Relaxed structures from a DFT study of gaseous SnCl3(dmae); name: trichloro(2-dimethylaminoethoxo)tin

They can include metastable forms and fragments. An ion may have rearranged or come apart. Learned potentials proposed many of the starting structures.

The neutral form of SnCl3(dmae) (4 C, 3 Cl, 10 H, 1 N, 1 O and 1 Sn atoms, singlet), relaxed in ωB97X-D3(BJ):
20
pbc="F F F"
Sn 1.578 0.464 1.101
Cl 3.692 1.244 1.639
Cl 0.407 2.026 2.368
Cl 1.604 -1.613 2.132
O 1.98 0.402 -0.821
C 1.081 -0.216 -1.707
C -0.052 -0.92 -0.958
N -0.507 -0.053 0.144
C -1.139 1.176 -0.376
C -1.441 -0.753 1.041
H 1.619 -0.963 -2.315
H 0.671 0.537 -2.405
H 0.315 -1.853 -0.506
H -0.889 -1.165 -1.636
H -1.538 1.758 0.462
H -0.399 1.792 -0.904
H -1.957 0.916 -1.069
H -2.389 -0.964 0.516
H -1.641 -0.119 1.915
H -0.993 -1.694 1.379

The cation of SnCl3(dmae) (4 C, 3 Cl, 10 H, 1 N, 1 O and 1 Sn atoms, charge +1, doublet), relaxed in ωB97X-D3(BJ):
20
pbc="F F F"
Sn 2.371 -0.703 1.692
Cl 1.761 -1.033 3.837
Cl 4.119 -1.939 0.968
Cl 2.674 1.51 1.201
O 0.781 -1.151 0.637
C 0.781 -0.975 -0.756
C -0.674 -0.729 -1.212
N -1.206 0.432 -0.533
C -2.016 0.238 0.644
C -0.726 1.75 -0.87
H 1.133 -1.879 -1.284
H 1.412 -0.126 -1.079
H -1.295 -1.598 -0.96
H -0.696 -0.548 -2.298
H -1.409 -0.34 1.367
H -2.322 1.201 1.069
H -2.895 -0.372 0.381
H -1.551 2.474 -0.79
H -0.297 1.755 -1.88
H 0.055 2.031 -0.136

The anion of SnCl3(dmae) (4 C, 3 Cl, 10 H, 1 N, 1 O and 1 Sn atoms, charge -1, doublet), relaxed in ωB97X-D3(BJ):
20
pbc="F F F"
Sn 1.672 0.502 1.324
Cl 3.97 0.923 1.955
Cl 0.975 2.928 1.146
Cl 1.642 -1.96 1.993
O 2.127 0.194 -0.599
C 1.143 -0.075 -1.545
C -0.057 -0.821 -0.96
N -0.641 -0.078 0.159
C -1.377 1.102 -0.283
C -1.486 -0.919 0.999
H 1.569 -0.714 -2.345
H 0.801 0.858 -2.041
H 0.293 -1.786 -0.566
H -0.818 -1.014 -1.748
H -1.72 1.67 0.592
H -0.728 1.77 -0.861
H -2.254 0.811 -0.901
H -2.377 -1.28 0.443
H -1.829 -0.337 1.868
H -0.904 -1.774 1.366

The neutral form of SnCl2(dmae) (4 C, 2 Cl, 10 H, 1 N, 1 O and 1 Sn atoms, doublet), relaxed in ωB97X-D3(BJ):
19
pbc="F F F"
Sn 0.051 -1.099 1.861
Cl 0.758 0.814 3.195
Cl -2.318 -1.3 1.893
O 0.768 -2.219 0.337
C 0.552 -1.764 -0.975
C -0.407 -0.572 -1.007
N -0.075 0.361 0.091
C 1.252 0.978 -0.117
C -1.1 1.411 0.235
H 0.114 -2.573 -1.587
H 1.516 -1.491 -1.445
H -1.439 -0.912 -0.835
H -0.366 -0.049 -1.979
H 2.034 0.209 -0.097
H 1.277 1.498 -1.09
H 1.444 1.692 0.691
H -0.866 2.018 1.12
H -1.114 2.052 -0.662
H -2.082 0.945 0.372

The cation of SnCl2(dmae) (4 C, 2 Cl, 10 H, 1 N, 1 O and 1 Sn atoms, charge +1, singlet), relaxed in ωB97X-D3(BJ):
19
pbc="F F F"
Sn -0.113 -0.917 1.706
Cl 1.488 -0.255 3.142
Cl -2.18 -0.977 2.592
O 0.316 -2.317 0.455
C 0.537 -1.806 -0.86
C -0.304 -0.553 -1.106
N -0.124 0.432 0.014
C 1.187 1.134 -0.084
C -1.237 1.419 0.053
H 0.232 -2.579 -1.582
H 1.612 -1.611 -1.012
H -1.37 -0.823 -1.124
H -0.046 -0.067 -2.06
H 2.009 0.407 -0.084
H 1.215 1.719 -1.015
H 1.306 1.805 0.777
H -1.09 2.1 0.902
H -1.245 1.997 -0.882
H -2.194 0.893 0.169

The anion of SnCl2(dmae) (4 C, 2 Cl, 10 H, 1 N, 1 O and 1 Sn atoms, charge -1, singlet), relaxed in ωB97X-D3(BJ):
19
pbc="F F F"
Sn -1.111 0.754 -1.94
Cl -3.496 0.022 -0.499
Cl -0.151 -1.367 -2.951
O 0.694 1.725 -1.488
C 1.603 1.256 -0.552
C 1.208 -0.133 -0.036
N -0.243 -0.207 0.178
C -0.677 0.69 1.256
C -0.663 -1.583 0.46
H 1.692 1.96 0.306
H 2.626 1.171 -0.98
H 1.455 -0.891 -0.793
H 1.748 -0.378 0.902
H -1.764 0.593 1.374
H -0.163 0.437 2.205
H -0.445 1.731 0.991
H -0.198 -1.944 1.399
H -0.358 -2.228 -0.375
H -1.757 -1.607 0.544
